Relaxed structures from a DFT study of the hcp Ru(0001) / Mo-terminated W5Si3-type Mo5Si3(110) junction

They can include metastable forms and reference structures, such as a clean host or a free molecule. Learned potentials proposed many of the starting structures, and made any amorphous part.

The stack (Mo49Ru73Si27, net moment 9.4 μB), relaxed in r2SCAN under constraints:
149
Lattice="7.1989 0 0 -2.1639 13.9904 0 0 0 35" pbc="T T F"
Ru 5.658 0.291 6.5
Ru 1.023 1.165 6.5
Ru 3.587 2.04 6.5
Ru 6.152 2.914 6.5
Ru 1.517 3.788 6.5
Ru 4.082 4.663 6.5
Ru -0.553 5.537 6.5
Ru 2.011 6.412 6.5
Ru 4.576 7.286 6.5
Ru -0.059 8.16 6.5
Ru 2.506 9.035 6.5
Ru 5.07 9.909 6.5
Ru 0.435 10.784 6.5
Ru 3 11.658 6.5
Ru -1.635 12.532 6.5
Ru 0.929 13.407 6.5
Ru 7.195 0.001 8.634
Ru 2.561 0.875 8.634
Ru 5.125 1.749 8.634
Ru 0.491 2.624 8.634
Ru 3.055 3.498 8.634
Ru 5.619 4.373 8.634
Ru 0.985 5.247 8.634
Ru 3.549 6.121 8.634
Ru 6.113 6.996 8.634
Ru 1.479 7.87 8.634
Ru 4.043 8.745 8.634
Ru -0.591 9.619 8.634
Ru 1.973 10.493 8.634
Ru 4.537 11.368 8.634
Ru -0.097 12.242 8.634
Ru 2.467 13.117 8.634
Ru 1.508 3.791 10.749
Ru 4.569 7.286 10.748
Ru 5.659 0.28 10.772
Ru 1.022 1.168 10.754
Ru 3.591 2.036 10.754
Ru 6.182 2.914 10.775
Ru 4.093 4.664 10.752
Ru -0.538 5.542 10.774
Ru 2 6.418 10.782
Ru -0.049 8.157 10.754
Ru 2.475 9.034 10.773
Ru 5.077 9.918 10.755
Ru 0.43 10.776 10.765
Ru 2.996 11.665 10.756
Ru -1.638 12.534 10.771
Ru 0.935 13.418 10.766
Ru 3.048 3.518 12.835
Ru 3.988 8.745 12.826
Ru 7.176 0.029 12.944
Ru 2.538 0.864 12.897
Ru 5.178 1.742 12.864
Ru 5.678 4.359 12.897
Ru 3.526 6.113 12.865
Ru 6.114 6.978 12.907
Ru -0.564 9.618 12.929
Ru 1.975 10.505 12.933
Ru 4.494 11.374 12.872
Ru -0.078 12.244 12.893
Ru 2.491 13.106 12.916
Ru 0.496 2.624 12.988
Ru 0.969 5.26 12.965
Ru 1.477 7.86 12.995
Ru 3.631 2.068 14.842
Ru 4.161 4.638 14.922
Ru 4.473 7.318 14.932
Ru 5.043 9.888 14.879
Mo -1.719 12.517 14.931
Ru 1.597 3.793 15.042
Ru -0.106 8.185 15.022
Ru 0.981 13.437 15.003
Ru 1.041 1.174 15.146
Mo 0.482 10.769 15.088
Mo 5.626 0.299 15.227
Mo 6.243 2.892 15.235
Mo -0.53 5.56 15.205
Mo 2.477 9.047 15.241
Mo 2.007 6.388 15.258
Ru 3.015 11.691 15.403
Si 2.782 1.197 16.823
Si 3.435 3.534 16.818
Si 5.318 8.339 16.839
Si 4.363 5.953 16.87
Si -1.297 10.705 16.882
Si -0.303 12.925 16.915
Si 6.254 1.336 17.593
Mo 1.059 3.159 17.646
Si 2.474 10.601 17.561
Si 0.764 5.948 17.662
Mo 2.908 7.829 17.745
Mo 0.483 8.76 17.655
Mo 2.069 13.336 17.726
Mo 5.826 4.084 17.755
Mo 4.515 12.592 17.75
Mo 1.291 0.517 18.796
Mo 4.031 2.09 18.827
Mo 2.967 5.092 18.807
Mo 5.762 6.796 18.822
Mo 4.678 9.807 18.841
Mo 0.256 11.367 18.798
Mo 5.852 0.141 20.087
Mo 6.677 2.443 20.081
Si 2.02 2.85 20.117
Si 4.991 4.398 20.146
Mo 0.334 4.792 20.093
Mo 1.198 7.107 20.082
Si 3.731 7.488 20.146
Si -0.487 9.047 20.121
Mo 2.057 9.457 20.085
Mo 2.881 11.76 20.078
Si -1.771 12.194 20.136
Si 1.149 13.697 20.129
Mo 1.332 0.465 21.486
Mo 4.043 2.11 21.486
Mo 3.01 5.128 21.486
Mo 5.722 6.773 21.486
Mo 4.689 9.792 21.486
Mo 0.201 11.437 21.486
Si 6.287 1.287 22.399
Si 0.767 5.951 22.399
Si 2.445 10.614 22.399
Mo 1.196 3.152 22.526
Mo 5.858 4.085 22.526
Mo 2.875 7.816 22.526
Mo 0.337 8.749 22.526
Mo 4.553 12.479 22.526
Mo 2.015 13.412 22.526
Si 2.688 1.287 23.529
Si 3.527 3.619 23.53
Si 4.366 5.951 23.529
Si 5.205 8.282 23.53
Si -1.154 10.614 23.529
Si -0.315 12.946 23.53
Mo 0.357 0.821 24.532
Mo 5.018 1.754 24.532
Mo 2.035 5.484 24.532
Mo -0.502 6.417 24.532
Mo 3.714 10.148 24.532
Mo 1.176 11.08 24.532
Si -0.073 3.619 24.66
Si 1.606 8.282 24.66
Si 3.284 12.946 24.66
Mo 2.171 2.796 25.572
Mo 4.883 4.441 25.572
Mo 3.85 7.46 25.572
Mo -0.638 9.105 25.572
Mo -1.671 12.123 25.572
Mo 1.04 13.768 25.572

One of the parted halves (Ru80), relaxed in r2SCAN with the first 32 atoms held:
80
Lattice="7.1989 0 0 -2.1639 13.9904 0 0 0 35" pbc="T T F"
Ru 5.658 0.291 6.5
Ru 1.023 1.165 6.5
Ru 3.587 2.04 6.5
Ru 6.152 2.914 6.5
Ru 1.517 3.788 6.5
Ru 4.082 4.663 6.5
Ru -0.553 5.537 6.5
Ru 2.011 6.412 6.5
Ru 4.576 7.286 6.5
Ru -0.059 8.16 6.5
Ru 2.506 9.035 6.5
Ru 5.07 9.909 6.5
Ru 0.435 10.784 6.5
Ru 3 11.658 6.5
Ru -1.635 12.532 6.5
Ru 0.929 13.407 6.5
Ru 7.195 0.001 8.634
Ru 2.561 0.875 8.634
Ru 5.125 1.749 8.634
Ru 0.491 2.624 8.634
Ru 3.055 3.498 8.634
Ru 5.619 4.373 8.634
Ru 0.985 5.247 8.634
Ru 3.549 6.121 8.634
Ru 6.113 6.996 8.634
Ru 1.479 7.87 8.634
Ru 4.043 8.745 8.634
Ru -0.591 9.619 8.634
Ru 1.973 10.493 8.634
Ru 4.537 11.368 8.634
Ru -0.097 12.242 8.634
Ru 2.467 13.117 8.634
Ru 5.66 0.291 10.769
Ru 1.026 1.166 10.769
Ru 3.59 2.04 10.769
Ru 6.154 2.914 10.769
Ru 1.52 3.789 10.769
Ru 4.084 4.663 10.769
Ru -0.551 5.538 10.769
Ru 2.014 6.412 10.769
Ru 4.578 7.286 10.769
Ru -0.056 8.16 10.769
Ru 2.508 9.035 10.769
Ru 5.072 9.909 10.769
Ru 0.438 10.784 10.769
Ru 3.002 11.658 10.769
Ru -1.632 12.533 10.769
Ru 0.932 13.407 10.769
Ru 7.197 0 12.92
Ru 2.563 0.874 12.92
Ru 5.127 1.749 12.92
Ru 0.492 2.623 12.92
Ru 3.057 3.498 12.92
Ru 5.621 4.372 12.919
Ru 0.987 5.246 12.92
Ru 3.55 6.121 12.92
Ru 6.115 6.995 12.92
Ru 1.48 7.87 12.92
Ru 4.045 8.744 12.92
Ru -0.589 9.618 12.919
Ru 1.975 10.493 12.92
Ru 4.539 11.367 12.92
Ru -0.095 12.241 12.92
Ru 2.469 13.116 12.92
Ru 5.665 0.29 14.976
Ru 1.029 1.165 14.976
Ru 3.594 2.039 14.976
Ru 6.158 2.914 14.976
Ru 1.525 3.788 14.976
Ru 4.089 4.663 14.976
Ru -0.546 5.536 14.976
Ru 2.017 6.411 14.976
Ru 4.583 7.285 14.976
Ru -0.052 8.16 14.976
Ru 2.514 9.034 14.976
Ru 5.077 9.909 14.975
Ru 0.442 10.783 14.976
Ru 3.006 11.658 14.976
Ru -1.628 12.532 14.976
Ru 0.937 13.406 14.976

One of the parted halves (Mo54Si30), relaxed in r2SCAN with the first 36 atoms held:
84
Lattice="7.1989 0 0 -2.1639 13.9904 0 0 0 35" pbc="T T F"
Mo 1.263 0.5 21.486
Mo 3.975 2.145 21.486
Mo 2.942 5.164 21.486
Mo 5.653 6.809 21.486
Mo 4.62 9.827 21.486
Mo 0.132 11.472 21.486
Si 6.218 1.323 22.398
Si 0.698 5.986 22.398
Si 2.376 10.65 22.398
Mo 1.127 3.188 22.526
Mo 5.789 4.121 22.526
Mo 2.806 7.851 22.526
Mo 0.268 8.784 22.526
Mo 4.484 12.515 22.526
Mo 1.947 13.448 22.526
Si 2.619 1.323 23.528
Si 3.458 3.654 23.529
Si 4.297 5.986 23.528
Si 5.136 8.318 23.529
Si -1.223 10.65 23.528
Si -0.384 12.981 23.529
Mo 0.288 0.856 24.532
Mo 4.95 1.789 24.532
Mo 1.967 5.52 24.532
Mo -0.571 6.453 24.532
Mo 3.645 10.183 24.532
Mo 1.107 11.116 24.532
Si -0.141 3.654 24.659
Si 1.537 8.318 24.659
Si 3.215 12.981 24.659
Mo 2.102 2.832 25.571
Mo 4.814 4.477 25.571
Mo 3.781 7.495 25.571
Mo -0.707 9.14 25.571
Mo -1.74 12.159 25.571
Mo 0.972 13.804 25.571
Mo 2.208 2.792 14.897
Mo 4.706 4.513 14.897
Mo 3.887 7.456 14.897
Mo -0.814 9.177 14.898
Mo -1.634 12.119 14.897
Mo 0.864 13.84 14.897
Si -0.142 3.654 15.216
Si 1.537 8.317 15.216
Si 3.215 12.98 15.216
Mo 0.239 0.871 15.739
Mo 4.998 1.774 15.739
Mo 1.918 5.535 15.739
Mo -0.523 6.438 15.739
Mo 3.596 10.198 15.739
Mo 1.156 11.101 15.739
Si 2.619 1.321 16.786
Si 3.457 3.654 16.791
Si 4.297 5.985 16.787
Si 5.136 8.317 16.791
Si -1.224 10.649 16.787
Si -0.385 12.98 16.791
Mo 1.027 3.225 17.632
Mo 5.888 4.082 17.632
Mo 2.705 7.888 17.632
Mo 0.368 8.746 17.632
Mo 4.383 12.552 17.632
Mo 2.046 13.409 17.632
Si 6.218 1.322 17.884
Si 0.697 5.986 17.884
Si 2.376 10.649 17.884
Mo 1.246 0.505 18.738
Mo 3.991 2.139 18.737
Mo 2.924 5.168 18.738
Mo 5.67 6.803 18.738
Mo 4.602 9.832 18.738
Mo 0.149 11.466 18.738
Mo 5.792 0.147 20.133
Mo 6.644 2.498 20.132
Si 1.991 2.878 20.1
Si 4.925 4.43 20.1
Mo 0.272 4.81 20.133
Mo 1.124 7.162 20.133
Si 3.669 7.542 20.1
Si -0.596 9.093 20.1
Mo 1.95 9.473 20.133
Mo 2.802 11.825 20.133
Si -1.851 12.205 20.1
Si 1.083 13.757 20.1

One of the parted halves (Mo54Si30, net moment 8.1 μB), relaxed in r2SCAN with the first 36 atoms held:
84
Lattice="7.1989 0 0 -2.1639 13.9904 0 0 0 35" pbc="T T F"
Mo 1.263 0.5 21.486
Mo 3.975 2.145 21.486
Mo 2.942 5.164 21.486
Mo 5.653 6.809 21.486
Mo 4.62 9.827 21.486
Mo 0.132 11.472 21.486
Si 6.218 1.323 22.398
Si 0.698 5.986 22.398
Si 2.376 10.65 22.398
Mo 1.127 3.188 22.526
Mo 5.789 4.121 22.526
Mo 2.806 7.851 22.526
Mo 0.268 8.784 22.526
Mo 4.484 12.515 22.526
Mo 1.947 13.448 22.526
Si 2.619 1.323 23.528
Si 3.458 3.654 23.529
Si 4.297 5.986 23.528
Si 5.136 8.318 23.529
Si -1.223 10.65 23.528
Si -0.384 12.981 23.529
Mo 0.288 0.856 24.532
Mo 4.95 1.789 24.532
Mo 1.967 5.52 24.532
Mo -0.571 6.453 24.532
Mo 3.645 10.183 24.532
Mo 1.107 11.116 24.532
Si -0.141 3.654 24.659
Si 1.537 8.318 24.659
Si 3.215 12.981 24.659
Mo 2.102 2.832 25.571
Mo 4.814 4.477 25.571
Mo 3.781 7.495 25.571
Mo -0.707 9.14 25.571
Mo -1.74 12.159 25.571
Mo 0.972 13.804 25.571
Mo 2.21 2.794 14.898
Mo 4.708 4.514 14.899
Mo 3.887 7.458 14.898
Mo -0.813 9.177 14.898
Mo -1.632 12.12 14.898
Mo 0.866 13.84 14.899
Si -0.141 3.654 15.218
Si 1.537 8.317 15.219
Si 3.217 12.981 15.219
Mo 0.24 0.871 15.74
Mo 5 1.773 15.74
Mo 1.917 5.534 15.74
Mo -0.522 6.437 15.74
Mo 3.596 10.197 15.74
Mo 1.157 11.101 15.74
Si 2.619 1.322 16.787
Si 3.459 3.654 16.792
Si 4.297 5.986 16.787
Si 5.137 8.317 16.792
Si -1.223 10.649 16.787
Si -0.384 12.981 16.792
Mo 1.029 3.224 17.637
Mo 5.888 4.083 17.636
Mo 2.707 7.889 17.636
Mo 0.367 8.746 17.637
Mo 4.386 12.552 17.637
Mo 2.046 13.41 17.636
Si 6.219 1.322 17.883
Si 0.698 5.986 17.883
Si 2.377 10.649 17.884
Mo 1.245 0.505 18.739
Mo 3.993 2.139 18.739
Mo 2.923 5.168 18.739
Mo 5.671 6.802 18.739
Mo 4.602 9.832 18.739
Mo 0.151 11.466 18.74
Mo 5.793 0.147 20.132
Mo 6.644 2.498 20.132
Si 1.992 2.878 20.101
Si 4.924 4.431 20.101
Mo 0.273 4.811 20.132
Mo 1.123 7.161 20.132
Si 3.67 7.541 20.102
Si -0.596 9.094 20.102
Mo 1.951 9.474 20.132
Mo 2.802 11.825 20.132
Si -1.851 12.204 20.101
Si 1.082 13.758 20.101
